Relaxed point defects in InPO4 (Imma)

Each is one defect in a periodic cell, named by the atoms that it adds and removes. Nearby atoms may have rearranged, and its site needn't be the most stable one. Unless it was free, the lattice is the bulk crystal's, which may come from another functional.

P in place of one O atom (In18O71P19, charge +4, atomic moments summing to 0.7 μB), loosely relaxed in r2SCAN+rVV10:
108
Lattice="10.9632 0 0 5.4816 -6.8941 9.9123 5.4816 -6.8941 -9.9123" pbc="T T T"
O 9.434 -7.12 -8.371
O 12.465 -6.992 -8.341
P 13.727 -7.956 -8.151
O 7.066 -6.974 -8.093
O 14.837 -6.831 -8.026
O 13.56 -8.753 -6.897
O 16.403 -8.991 -6.741
In 5.489 -6.843 -6.645
O 8.459 -4.835 -6.296
O 5.325 -4.677 -6.277
O 13.441 -4.98 -6.077
O 7.106 -6.731 -5.218
O 14.962 -6.842 -5.099
P 8.276 -5.685 -5.059
O 15.187 -10.303 -4.992
In 8.298 -8.544 -5.039
O 17.689 -10.063 -4.906
O 9.847 -10.048 -4.927
O 9.485 -6.702 -4.898
P 13.79 -5.808 -4.878
O 12.384 -10.25 -4.775
In 13.824 -8.664 -4.799
O 12.63 -6.858 -4.605
P 11.05 -10.166 -3.943
O 8.104 -4.841 -3.831
O 14.084 -4.997 -3.641
In 10.958 -6.739 -3.367
O 11.069 -4.59 -3.418
O 10.885 -11.492 -3.211
O 11.194 -8.89 -3.126
O 8.324 -8.816 -2.955
P 10.951 -3.3 -2.637
O 14.229 -8.329 -2.54
O 7.093 -6.956 -1.764
O 9.49 -6.834 -1.846
In 8.215 -5.033 -1.77
O 9.655 -3.398 -1.753
P 8.36 -7.941 -1.745
O 12.521 -6.657 -1.662
In 13.606 -4.797 -1.658
O 6.763 -3.433 -1.67
O 4.18 -3.333 -1.663
O 12.195 -3.249 -1.669
In 2.758 -1.681 -1.662
P 13.81 -12.613 -1.637
In 8.24 -1.83 -1.54
P 13.358 -7.934 -1.412
P 5.469 -3.536 -0.784
O 12.65 -8.953 -0.585
O 19.224 -11.934 -0.351
O 13.625 -11.734 -0.43
O 8.418 -8.681 -0.443
O 16.415 -9.182 -0.289
O 5.355 -4.992 -0.308
In 5.719 -7.095 -0.244
O 14.423 -7.221 -0.138
In 5.491 -0.216 0.095
O 5.513 -2.39 0.198
O 16.247 -11.761 0.333
O 8.291 -5.026 0.324
O 2.513 -1.968 0.374
O 8.464 -1.892 0.523
O 13.651 -4.935 0.566
P 16.321 -10.303 0.739
P 13.837 -6.298 1.096
In 13.019 -9.151 1.441
O 6.983 -6.895 1.435
O 14.974 -10.054 1.548
In 13.91 -12.124 1.582
O 11.979 -10.933 1.555
In 8.214 -8.731 1.638
O 12.609 -7.028 1.629
P 8.172 -5.824 1.583
P 2.689 -1.193 1.644
In 18.938 -11.98 1.745
O 17.587 -10.205 1.665
O 9.396 -6.843 1.739
O 9.502 -10.426 1.798
O 14.989 -6.549 2.183
P 10.848 -10.525 2.57
O 8.002 -5.018 2.832
O 2.83 -2.085 2.846
O 11.259 -9.049 2.918
In 10.894 -6.78 3.214
P 15.512 -7.716 3.31
O 11.14 -4.679 3.312
O 14.079 -8.624 3.515
O 8.003 -8.705 3.711
P 10.998 -3.333 4.022
O 12.482 -6.969 4.625
O 9.407 -6.868 4.732
O 15.024 -7.064 4.812
P 8.193 -7.873 4.945
P 13.596 -7.933 4.914
In 8.254 -4.994 4.921
O 7.003 -6.823 5.134
In 13.688 -4.726 5.077
O 13.529 -8.761 6.113
O 8.387 -8.696 6.182
O 16.394 -8.873 6.535
In 5.552 -6.711 6.75
O 8.518 -4.946 7.008
O 13.292 -5.02 7.089
O 14.811 -6.825 8.007
O 7.095 -6.721 8.154
P 13.584 -5.844 8.307
O 12.466 -6.965 8.488
O 9.472 -6.795 8.5

P in place of one In atom (In17O72P19, charge +2), loosely relaxed in r2SCAN+rVV10:
108
Lattice="10.9632 0 0 5.4816 -6.8941 9.9123 5.4816 -6.8941 -9.9123" pbc="T T T"
In 10.936 -6.908 -9.839
O 9.397 -6.951 -8.392
O 12.508 -6.851 -8.406
P 8.224 -8 -8.262
P 13.702 -7.907 -8.263
O 7.037 -6.967 -8.134
O 14.896 -6.851 -8.118
O 8.396 -8.85 -7.035
O 13.553 -8.708 -7.001
O 16.443 -9.069 -6.684
In 5.503 -6.919 -6.685
O 8.63 -4.953 -6.234
O 13.643 -5.016 -6.175
O 7.11 -6.797 -5.261
O 14.998 -6.892 -5.113
O 9.704 -10.323 -4.974
In 8.231 -8.699 -4.976
P 8.322 -5.808 -5.018
O 12.289 -10.314 -4.877
In 13.787 -8.746 -4.868
P 13.802 -5.86 -4.934
O 9.47 -6.877 -4.796
O 12.621 -6.895 -4.713
P 10.963 -10.348 -4.022
O 8.086 -4.985 -3.784
O 14.003 -5.019 -3.707
In 10.996 -6.937 -3.286
O 11.017 -4.786 -3.302
O 10.944 -9.076 -3.207
O 8.015 -8.789 -2.908
O 13.874 -8.872 -2.629
P 10.965 -3.453 -2.589
O 9.422 -6.935 -1.836
P 8.225 -7.956 -1.677
O 12.49 -6.96 -1.693
In 8.248 -5.071 -1.694
In 13.654 -5.045 -1.667
O 9.639 -3.418 -1.734
In 8.136 -1.851 -1.747
O 4.159 -3.472 -1.571
O 6.732 -3.488 -1.626
O 12.224 -3.428 -1.636
In 2.735 -1.802 -1.635
P 13.698 -7.937 -1.474
O 7.045 -6.902 -1.529
O 14.872 -6.904 -1.368
P 5.457 -3.469 -0.683
O 19.255 -11.911 -0.437
O 13.299 -11.85 -0.368
O 8.38 -8.782 -0.429
O 16.433 -9.041 -0.195
O 13.542 -8.667 -0.087
In 5.555 -6.892 -0.041
O 5.448 -4.766 0.106
O 5.484 -2.167 0.072
O 16.034 -11.589 0.344
O 13.466 -5.266 0.429
O 8.409 -4.999 0.405
O 2.58 -1.959 0.424
O 8.371 -1.812 0.387
P 16.316 -10.174 0.776
O 14.813 -7.257 1.504
O 7.027 -6.852 1.49
In 19.182 -11.903 1.65
O 9.8 -10.223 1.633
O 14.917 -9.84 1.622
P 13.705 -8.643 1.646
In 13.679 -11.952 1.661
O 17.605 -10.225 1.671
O 12.485 -9.826 1.663
In 8.218 -8.688 1.65
P 13.705 -6.056 1.651
P 8.225 -5.807 1.653
O 12.597 -7.255 1.794
O 9.421 -6.857 1.815
P 11.095 -10.171 2.515
O 11.399 -11.595 2.919
O 13.947 -5.266 2.871
O 8.045 -5.002 2.903
O 11 -4.774 3.201
In 10.892 -6.902 3.346
O 13.871 -8.672 3.38
O 10.98 -9.054 3.505
O 8.067 -8.78 3.73
P 10.99 -3.475 3.987
O 12.541 -6.909 4.665
P 13.717 -7.943 4.768
O 9.404 -6.907 4.837
O 9.714 -3.491 4.93
O 12.29 -3.474 4.872
P 8.221 -7.959 4.981
O 14.924 -6.965 4.99
In 8.2 -5.072 5.003
In 13.759 -5.049 4.968
O 7.026 -6.935 5.142
O 13.54 -8.877 5.924
O 8.428 -8.796 6.21
O 16.467 -9.076 6.509
In 16.414 -6.937 6.589
O 5.427 -4.787 6.602
O 13.407 -5.019 7.008
O 8.351 -4.978 7.094
O 14.787 -6.897 8.011
O 6.972 -6.877 8.103
P 13.607 -5.86 8.236
P 8.12 -5.808 8.325
O 12.411 -6.89 8.414
O 9.334 -6.795 8.558

P in place of one In atom (In17O72P19, charge +1, atomic moments summing to 0.9 μB), loosely relaxed in r2SCAN+rVV10:
108
Lattice="10.9632 0 0 5.4816 -6.8941 9.9123 5.4816 -6.8941 -9.9123" pbc="T T T"
In 10.955 -6.899 -9.877
O 9.407 -6.918 -8.417
O 12.514 -6.871 -8.42
P 8.227 -7.961 -8.26
P 13.705 -7.918 -8.262
O 7.044 -6.923 -8.104
O 14.896 -6.871 -8.103
O 8.418 -8.803 -7.032
O 13.536 -8.73 -7.01
O 16.445 -9.05 -6.679
In 5.493 -6.904 -6.651
O 8.55 -4.985 -6.209
O 13.593 -5.015 -6.176
O 7.076 -6.835 -5.204
O 14.956 -6.882 -5.112
O 9.693 -10.335 -4.953
In 8.228 -8.715 -4.961
P 8.278 -5.83 -4.986
O 12.272 -10.324 -4.892
In 13.751 -8.732 -4.889
P 13.761 -5.853 -4.938
O 9.444 -6.882 -4.778
O 12.575 -6.884 -4.734
P 10.961 -10.35 -4.018
O 8.049 -5 -3.756
O 13.96 -5.017 -3.707
In 10.979 -6.925 -3.282
O 10.994 -4.775 -3.329
O 10.943 -9.069 -3.218
O 7.999 -8.78 -2.892
O 13.869 -8.857 -2.726
P 10.965 -3.456 -2.593
O 9.408 -6.927 -1.831
P 8.212 -7.95 -1.659
O 12.491 -6.96 -1.733
In 8.229 -5.069 -1.671
In 13.674 -5.065 -1.65
O 9.656 -3.431 -1.719
O 12.234 -3.44 -1.659
In 8.177 -1.839 -1.724
O 4.175 -3.46 -1.59
O 6.747 -3.459 -1.633
In 2.735 -1.819 -1.649
P 13.69 -7.962 -1.534
O 7.031 -6.905 -1.485
O 14.871 -6.929 -1.414
P 5.471 -3.451 -0.698
O 13.373 -11.883 -0.39
O 19.314 -11.911 -0.438
O 8.4 -8.787 -0.424
O 13.521 -8.748 -0.206
O 16.455 -9.037 -0.145
In 5.503 -6.885 0
O 16.218 -11.619 0.144
O 5.477 -4.745 0.084
O 5.484 -2.152 0.067
O 13.474 -5.139 0.426
O 8.422 -4.991 0.416
O 2.558 -1.91 0.423
O 8.394 -1.834 0.398
P 16.376 -10.245 0.739
O 14.884 -7.026 1.484
O 7.034 -6.853 1.483
In 19.187 -11.916 1.648
O 9.757 -10.269 1.643
O 14.999 -10.066 1.614
In 8.216 -8.695 1.65
P 13.694 -8.725 1.649
P 13.707 -5.964 1.647
In 13.7 -11.937 1.658
O 17.655 -10.282 1.656
O 12.413 -10.015 1.679
P 8.226 -5.815 1.653
O 12.548 -7.065 1.813
O 9.415 -6.857 1.819
P 11.033 -10.229 2.558
O 13.902 -5.138 2.874
O 8.031 -4.994 2.893
O 11.224 -11.615 3.114
O 10.968 -4.749 3.218
In 10.941 -6.886 3.302
O 10.953 -9.039 3.464
O 13.874 -8.752 3.504
O 8.045 -8.783 3.724
P 10.976 -3.454 3.999
O 12.535 -6.93 4.714
P 13.714 -7.965 4.832
O 9.415 -6.905 4.791
O 9.699 -3.459 4.933
O 12.271 -3.462 4.891
P 8.234 -7.949 4.961
O 14.915 -6.964 5.028
In 8.217 -5.068 4.981
In 13.736 -5.067 4.951
O 7.039 -6.925 5.135
O 13.537 -8.859 6.026
O 8.444 -8.782 6.192
O 16.465 -9.069 6.521
In 16.429 -6.926 6.58
O 5.451 -4.777 6.628
O 13.451 -5.015 7.007
O 8.389 -4.994 7.066
O 14.835 -6.887 8.029
O 6.998 -6.883 8.084
P 13.652 -5.853 8.236
P 8.163 -5.829 8.295
O 12.457 -6.882 8.411
O 9.366 -6.834 8.506

In in place of one O atom (In19O71P18, charge +1), loosely relaxed in r2SCAN+rVV10:
108
Lattice="10.9632 0 0 5.4816 -6.8941 9.9123 5.4816 -6.8941 -9.9123" pbc="T T T"
O 9.397 -6.941 -8.472
O 12.551 -6.939 -8.455
P 8.211 -7.958 -8.255
P 13.746 -7.935 -8.251
O 7.025 -6.929 -8.062
O 14.915 -6.898 -8.031
O 13.55 -8.817 -7.051
O 8.433 -8.788 -7.023
O 16.442 -9.047 -6.64
In 5.5 -6.847 -6.535
O 5.525 -4.723 -6.507
O 8.466 -5.032 -6.21
O 13.585 -4.97 -6.093
O 7.076 -6.888 -5.116
O 14.924 -6.87 -5.055
In 13.706 -8.704 -4.962
P 8.256 -5.84 -4.965
O 12.287 -10.346 -4.936
O 15.192 -10.318 -4.91
In 8.304 -8.721 -4.933
P 13.728 -5.828 -4.862
O 9.444 -6.862 -4.754
O 12.524 -6.874 -4.79
P 10.992 -10.351 -4.044
O 8.023 -4.971 -3.759
O 13.855 -5.089 -3.562
O 10.941 -4.744 -3.396
O 10.939 -9.04 -3.299
In 11.015 -6.892 -3.293
O 8.043 -8.802 -2.869
O 13.858 -8.784 -2.896
P 10.97 -3.46 -2.624
O 9.424 -6.904 -1.842
O 12.496 -6.949 -1.739
In 8.187 -5.083 -1.702
O 12.228 -3.485 -1.653
O 9.671 -3.443 -1.7
In 2.743 -1.847 -1.688
In 8.181 -1.817 -1.696
P 8.258 -7.959 -1.646
P 13.698 -7.984 -1.643
O 6.752 -3.457 -1.61
O 14.893 -6.958 -1.465
O 7.057 -6.931 -1.468
O 4.164 -3.469 -1.529
In 13.696 -5.115 -1.365
P 5.484 -3.46 -0.668
O 13.487 -11.929 -0.421
O 19.374 -11.918 -0.434
O 13.541 -8.856 -0.432
O 8.482 -8.776 -0.409
O 16.505 -9.074 -0.065
O 16.452 -11.664 -0.046
In 16.459 -6.949 -0.012
O 5.484 -4.771 0.088
O 5.526 -2.165 0.106
O 8.47 -4.99 0.416
O 2.483 -1.924 0.431
O 8.552 -1.874 0.418
P 16.458 -10.364 0.719
In 10.721 -3.439 0.858
O 14.878 -6.871 1.425
P 13.678 -5.806 1.439
O 7.049 -6.866 1.458
In 13.708 -11.957 1.64
O 17.738 -10.371 1.644
O 15.168 -10.342 1.61
In 13.697 -8.723 1.633
In 19.195 -11.954 1.693
O 9.689 -10.362 1.707
O 12.252 -10.346 1.676
In 8.232 -8.748 1.652
O 12.469 -6.848 1.661
P 8.229 -5.849 1.651
O 9.423 -6.869 1.812
P 10.984 -10.341 2.603
O 13.801 -4.905 2.66
O 8.05 -4.995 2.872
In 10.994 -6.904 3.26
O 10.937 -4.721 3.289
O 10.985 -9.03 3.355
O 8.016 -8.771 3.713
O 13.941 -8.796 3.691
P 10.982 -3.433 4.099
O 9.438 -6.909 4.743
O 12.575 -6.88 4.679
In 13.763 -5.057 4.822
P 8.254 -7.944 4.943
P 13.745 -7.932 4.901
O 4.241 -3.478 4.922
O 12.296 -3.447 4.936
In 8.257 -5.064 4.971
O 7.072 -6.91 5.149
O 14.943 -6.906 5.063
O 13.516 -8.736 6.146
O 8.492 -8.786 6.166
O 16.495 -9.042 6.557
In 5.485 -6.878 6.598
O 5.511 -4.739 6.659
O 13.544 -5.063 6.962
O 8.467 -5.03 7.039
O 7.042 -6.897 8.066
O 14.904 -6.898 8.08
P 13.716 -5.846 8.232
P 8.23 -5.864 8.263
O 12.514 -6.885 8.415
O 9.409 -6.909 8.452
In 10.973 -6.898 9.902

In in place of one O atom (In19O71P18, charge +3), loosely relaxed in r2SCAN+rVV10:
108
Lattice="10.9632 0 0 5.4816 -6.8941 9.9123 5.4816 -6.8941 -9.9123" pbc="T T T"
In 10.948 -6.949 -9.823
O 12.565 -6.875 -8.49
O 9.369 -7.102 -8.436
P 13.71 -7.965 -8.318
O 14.939 -6.963 -8.164
O 7.01 -6.971 -8.142
O 13.484 -8.777 -7.082
O 16.412 -9.043 -6.673
In 16.436 -6.93 -6.652
O 5.605 -4.757 -6.612
O 13.462 -5 -6.269
O 8.698 -4.945 -6.183
O 7.109 -6.806 -5.288
O 14.882 -6.851 -5.206
In 8.206 -8.755 -5.017
In 13.696 -8.727 -5.013
P 8.295 -5.861 -4.985
P 13.69 -5.836 -5.026
O 9.68 -10.339 -4.941
O 12.238 -10.34 -4.931
O 9.443 -6.914 -4.811
O 12.499 -6.866 -4.838
P 10.959 -10.34 -4.022
O 8.063 -4.987 -3.79
O 13.873 -4.993 -3.795
O 10.878 -4.656 -3.782
In 10.981 -6.964 -3.331
O 10.95 -9.06 -3.225
O 7.958 -8.737 -2.956
O 13.918 -8.742 -2.938
P 10.929 -3.447 -2.804
O 12.205 -3.447 -1.955
O 9.368 -6.88 -1.91
O 12.533 -6.875 -1.883
O 9.682 -3.449 -1.893
P 8.198 -7.944 -1.708
P 13.697 -7.949 -1.692
In 8.159 -5.077 -1.686
In 13.752 -5.068 -1.715
O 4.196 -3.445 -1.692
O 6.752 -3.449 -1.695
In 2.784 -1.825 -1.713
In 8.159 -1.821 -1.687
O 6.984 -6.951 -1.451
O 14.907 -6.956 -1.423
P 5.473 -3.448 -0.77
O 13.436 -11.876 -0.484
O 19.409 -11.882 -0.504
O 8.452 -8.803 -0.503
O 13.433 -8.805 -0.485
O 5.469 -4.736 0.001
O 5.474 -2.163 0.008
In 5.465 -6.844 0.088
O 13.403 -4.915 0.333
O 2.437 -1.978 0.336
O 8.4 -4.978 0.366
O 8.406 -1.916 0.365
O 15.848 -11.612 1.166
O 15.844 -9.074 1.16
O 7.081 -6.916 1.421
O 17.979 -10.34 1.467
O 14.85 -6.688 1.476
In 13.714 -12.102 1.553
In 19.406 -11.979 1.571
O 9.881 -10.343 1.577
In 8.444 -8.703 1.573
In 13.709 -8.58 1.552
P 8.224 -5.824 1.595
P 13.626 -5.703 1.592
P 2.662 -1.19 1.594
O 12.492 -10.342 1.741
O 9.455 -6.824 1.75
P 16.478 -10.341 1.755
O 12.49 -6.813 1.768
P 11.12 -10.341 2.553
O 7.995 -5.014 2.831
O 13.764 -4.866 2.825
O 2.801 -2.027 2.827
O 10.925 -4.74 3.233
O 11.087 -9.026 3.293
In 10.955 -6.853 3.26
O 7.984 -8.786 3.645
O 14.176 -8.844 3.727
P 10.936 -3.447 4.011
In 15.86 -10.34 4.223
O 12.592 -6.98 4.621
O 9.402 -6.935 4.708
P 8.21 -7.95 4.889
P 13.776 -7.927 4.926
In 8.213 -5.06 4.9
In 13.693 -5.033 4.894
O 9.647 -3.447 4.911
O 12.214 -3.45 4.924
O 7.019 -6.921 5.076
O 14.925 -6.876 5.1
O 16.359 -9.13 6.132
O 8.393 -8.794 6.119
O 13.543 -8.8 6.121
In 5.499 -6.823 6.582
O 5.467 -4.73 6.684
O 13.44 -5.055 6.954
O 8.439 -5.048 6.975
O 7.05 -6.912 8.031
O 14.849 -6.911 8.003
P 8.217 -5.84 8.222
P 13.678 -5.847 8.203
O 9.426 -6.834 8.492
O 12.465 -6.842 8.459

In in place of one O atom (In19O71P18, charge +5), loosely relaxed in r2SCAN+rVV10:
108
Lattice="10.9632 0 0 5.4816 -6.8941 9.9123 5.4816 -6.8941 -9.9123" pbc="T T T"
In 10.987 -6.865 -9.869
O 9.38 -6.988 -8.463
O 12.536 -6.943 -8.43
P 13.723 -7.983 -8.316
P 8.173 -7.909 -8.259
O 14.933 -6.962 -8.145
O 7.006 -6.888 -8.09
O 13.58 -8.845 -7.084
In 5.445 -6.793 -6.632
O 5.474 -4.696 -6.498
O 13.474 -5.021 -6.258
O 8.41 -4.97 -6.182
O 7.018 -6.865 -5.177
O 14.866 -6.916 -5.227
O 9.758 -10.198 -5.122
In 8.201 -8.674 -4.979
In 13.681 -8.704 -5.003
P 8.195 -5.807 -4.961
P 13.71 -5.837 -5.032
O 12.313 -10.36 -4.905
O 9.397 -6.833 -4.78
O 12.511 -6.82 -4.726
P 10.986 -10.287 -4.099
O 14.081 -4.969 -3.858
O 8.003 -4.967 -3.731
O 10.98 -9.045 -3.267
In 10.903 -6.889 -3.278
O 13.922 -11.786 -2.869
O 7.985 -8.837 -2.939
O 14.034 -8.65 -2.94
O 11.379 -4.703 -2.896
O 11.591 -2.204 -2.328
O 9.298 -6.912 -1.871
In 13.541 -5.128 -1.922
P 10.997 -3.57 -1.946
O 12.447 -6.978 -1.813
O 9.475 -3.453 -1.791
In 7.994 -1.866 -1.774
P 8.147 -7.994 -1.697
P 13.673 -7.97 -1.657
In 7.983 -5.125 -1.662
O 6.528 -3.462 -1.709
In 2.78 -1.681 -1.739
P 13.798 -12.59 -1.606
O 6.916 -6.997 -1.514
O 3.88 -3.512 -1.475
O 14.731 -6.832 -1.259
P 5.294 -3.468 -0.706
O 11.768 -4.04 -0.63
O 13.453 -8.907 -0.51
O 8.351 -8.836 -0.476
O 19.514 -11.994 -0.43
O 13.676 -11.756 -0.373
O 16.539 -11.63 -0.124
O 16.326 -9.026 0.03
In 16.393 -6.9 0.036
O 5.283 -2.136 -0.005
O 5.357 -4.757 0.07
O 8.406 -1.889 0.326
O 8.271 -4.94 0.399
O 2.32 -1.905 0.423
P 16.474 -10.376 0.711
In 12.058 -3.457 1.364
In 13.792 -8.915 1.499
O 6.947 -6.854 1.49
In 19.235 -11.963 1.616
O 17.77 -10.352 1.589
In 8.168 -8.727 1.588
O 9.339 -6.856 1.645
P 8.132 -5.819 1.615
In 13.693 -11.959 1.686
O 15.229 -10.473 1.666
O 12.244 -10.359 1.688
O 9.689 -10.275 1.727
O 12.397 -7.007 1.668
O 14.856 -6.941 1.773
O 13.63 -4.737 1.955
P 13.595 -6.211 2.208
P 10.974 -10.31 2.618
O 2.796 -1.981 2.809
O 8.06 -5.053 2.904
O 11.032 -4.771 3.011
O 11.079 -2.33 2.985
In 10.783 -6.992 3.122
O 11.082 -9.021 3.422
O 14.165 -8.866 3.624
O 8.137 -8.687 3.69
O 13.302 -6.453 3.858
P 11.028 -3.543 3.972
P 14.042 -7.906 4.738
O 9.526 -6.866 4.794
O 12.351 -3.566 4.779
O 9.768 -3.476 4.832
P 8.352 -7.956 4.972
In 8.256 -5.082 4.981
O 15.251 -7.018 5.117
O 7.155 -6.969 5.296
In 14.091 -4.976 5.272
O 13.224 -8.267 5.929
O 8.636 -8.833 6.159
O 5.242 -4.762 6.457
In 5.621 -6.908 6.797
O 13.318 -5.046 7.099
O 14.823 -6.969 7.948
O 7.09 -6.698 8.232
P 13.687 -5.913 8.284
O 9.457 -6.797 8.444
O 12.491 -6.916 8.481

In in place of one O atom (In19O71P18, charge -1), loosely relaxed in r2SCAN+rVV10:
108
Lattice="10.9632 0 0 5.4816 -6.8941 9.9123 5.4816 -6.8941 -9.9123" pbc="T T T"
O 9.419 -6.915 -8.46
O 12.56 -6.925 -8.449
P 8.257 -7.953 -8.251
P 13.739 -7.959 -8.237
O 7.05 -6.945 -8.09
O 14.928 -6.929 -8.05
O 8.483 -8.775 -7.015
O 13.504 -8.785 -7.007
In 5.522 -6.942 -6.592
O 5.509 -4.799 -6.57
O 8.489 -5.068 -6.245
O 13.57 -5.022 -6.163
O 14.929 -6.952 -5.157
O 7.105 -6.919 -5.161
O 15.167 -10.306 -4.958
P 8.275 -5.865 -4.994
O 17.736 -10.308 -4.942
In 8.321 -8.747 -4.934
In 13.675 -8.73 -4.91
P 13.8 -5.849 -4.925
O 9.483 -6.863 -4.756
O 12.566 -6.848 -4.74
P 10.977 -10.369 -4.016
O 8.035 -5.005 -3.788
O 14.098 -5.063 -3.708
O 10.943 -9.045 -3.291
In 11.038 -6.846 -3.249
O 11.194 -4.658 -3.188
O 13.896 -8.868 -2.855
O 7.979 -8.769 -2.889
P 10.841 -3.262 -2.707
O 9.399 -6.903 -1.869
O 9.514 -3.431 -1.883
O 4.541 -3.049 -1.861
P 8.219 -7.938 -1.664
O 12.461 -7.097 -1.734
In 8.19 -5.084 -1.7
In 2.779 -1.951 -1.715
P 13.701 -8.038 -1.607
O 11.759 -2.661 -1.627
In 8.205 -1.786 -1.617
O 14.875 -7.008 -1.459
In 13.658 -4.995 -1.531
O 6.906 -3.446 -1.463
O 7.027 -6.92 -1.449
P 5.529 -3.34 -0.732
O 13.473 -11.949 -0.466
O 8.479 -8.789 -0.453
O 19.455 -11.896 -0.386
O 13.587 -8.905 -0.376
O 16.439 -11.645 -0.082
O 5.3 -4.688 -0.064
O 16.528 -9.041 -0.01
In 16.375 -6.857 0.005
In 5.494 -0.016 -0.006
O 5.592 -2.146 0.212
O 8.511 -5.028 0.39
O 2.548 -1.94 0.454
O 8.536 -1.897 0.453
In 11.542 -3.786 0.615
P 16.462 -10.361 0.717
O 7.043 -6.841 1.417
In 13.689 -11.946 1.595
O 15.18 -10.363 1.626
O 17.746 -10.406 1.631
In 8.187 -8.742 1.592
O 14.912 -6.884 1.559
P 8.253 -5.852 1.624
P 13.691 -5.769 1.63
In 19.23 -11.975 1.688
O 9.693 -10.343 1.699
O 12.255 -10.33 1.712
In 13.744 -8.709 1.704
O 9.417 -6.906 1.823
O 12.525 -6.923 1.868
P 10.97 -10.368 2.618
O 8.059 -5.002 2.848
O 13.875 -5.019 2.96
O 10.998 -2.223 3.19
In 10.967 -6.971 3.31
O 10.949 -4.796 3.365
O 10.941 -9.112 3.451
O 7.927 -8.762 3.639
O 13.856 -8.829 3.799
P 10.975 -3.46 4.073
O 9.371 -6.964 4.744
O 12.464 -6.917 4.805
P 8.142 -7.952 4.884
In 8.253 -5.07 4.935
P 13.638 -7.964 5.006
O 6.99 -6.873 5.047
In 13.676 -5.084 5.006
O 4.215 -3.496 4.978
O 6.78 -3.476 4.983
O 14.825 -6.931 5.179
O 16.177 -9.087 6.14
O 8.261 -8.814 6.097
O 13.351 -8.752 6.246
In 16.451 -6.962 6.568
O 5.507 -4.766 6.676
O 8.521 -5.056 7.002
O 13.527 -4.964 7.077
O 7.06 -6.9 7.996
O 14.922 -6.865 8.089
P 8.24 -5.895 8.22
P 13.75 -5.819 8.289
O 9.409 -6.934 8.453
O 12.544 -6.834 8.466

In in place of one O atom (In19O71P18, charge -3), loosely relaxed in r2SCAN+rVV10:
108
Lattice="10.9632 0 0 5.4816 -6.8941 9.9123 5.4816 -6.8941 -9.9123" pbc="T T T"
O 9.457 -6.811 -8.507
O 12.521 -7.012 -8.444
P 8.22 -7.747 -8.291
P 13.735 -7.99 -8.236
O 7.076 -6.72 -8.059
O 14.876 -6.923 -8.035
O 8.46 -8.619 -7.074
O 13.503 -8.838 -7.017
O 16.465 -9.019 -6.667
In 5.514 -6.789 -6.638
O 5.392 -4.683 -6.41
O 13.37 -5.001 -6.175
O 8.391 -4.97 -6.057
O 14.839 -6.852 -5.182
O 6.966 -6.879 -5.083
O 15.117 -10.253 -4.965
In 8.178 -8.724 -5.022
In 13.64 -8.695 -4.952
O 9.658 -10.344 -4.938
O 17.653 -10.31 -4.919
P 8.145 -5.842 -4.876
P 13.656 -5.832 -4.95
O 12.458 -6.861 -4.767
O 9.342 -6.877 -4.731
P 10.951 -10.34 -4.037
O 13.895 -5.029 -3.7
O 7.907 -5.053 -3.617
O 10.955 -4.72 -3.511
O 10.961 -9.035 -3.28
In 10.885 -6.874 -3.281
O 8.036 -8.803 -2.934
O 13.814 -8.736 -2.903
P 10.939 -3.495 -2.621
O 9.318 -6.882 -1.856
O 12.435 -6.836 -1.859
P 8.201 -8.004 -1.668
O 9.683 -3.59 -1.702
O 12.239 -3.491 -1.744
O 4.177 -3.407 -1.652
O 6.755 -3.327 -1.691
In 2.695 -1.851 -1.679
P 13.551 -7.954 -1.643
In 7.918 -5.157 -1.55
In 13.762 -5.088 -1.572
In 8.375 -1.915 -1.608
O 6.966 -7.071 -1.379
O 14.777 -6.978 -1.376
O 16.739 -9.383 -0.762
P 5.488 -3.475 -0.769
O 13.56 -11.962 -0.533
O 16.944 -11.903 -0.455
O 8.602 -8.846 -0.489
O 13.205 -8.804 -0.477
O 19.666 -12.053 -0.406
O 5.582 -4.88 -0.249
In 5.496 -0.108 -0.058
O 5.46 -2.259 0.139
P 16.498 -10.557 0.201
In 16.248 -7.372 0.227
O 8.468 -4.989 0.426
O 2.466 -1.702 0.395
O 13.396 -4.842 0.462
O 8.542 -1.949 0.473
O 17.723 -10.377 1.386
O 7.089 -6.917 1.414
In 19.1 -11.982 1.607
In 13.989 -11.512 1.552
O 12.039 -10.33 1.621
In 8.212 -8.782 1.559
In 14.094 -8.727 1.575
P 8.237 -5.875 1.623
O 9.551 -10.397 1.786
O 9.449 -6.872 1.799
O 15.161 -6.107 1.782
P 13.749 -5.576 1.757
O 12.752 -6.82 1.88
P 10.901 -10.336 2.612
O 7.965 -5.031 2.838
O 13.501 -4.677 2.965
In 11.065 -6.934 3.191
O 10.809 -4.746 3.336
O 10.828 -9.03 3.403
In 16.073 -10.233 3.667
O 7.908 -8.781 3.664
O 13.765 -8.786 3.812
P 10.92 -3.411 4.037
O 9.398 -6.949 4.67
O 12.439 -6.881 4.847
P 8.203 -7.949 4.882
In 8.289 -5.058 4.87
P 13.624 -7.916 5.012
In 13.638 -5.036 5.004
O 6.747 -3.47 4.962
O 7.021 -6.895 5.06
O 14.841 -6.889 5.11
O 8.374 -8.781 6.122
O 13.472 -8.721 6.262
In 5.495 -6.876 6.523
O 16.383 -9.062 6.553
O 5.468 -4.732 6.667
O 8.522 -5.064 6.923
O 13.522 -5.09 7.081
O 15.001 -6.956 8.028
O 7.071 -6.888 7.959
P 8.287 -5.886 8.163
O 9.451 -6.956 8.326
P 13.803 -5.941 8.29
O 12.672 -7.025 8.494
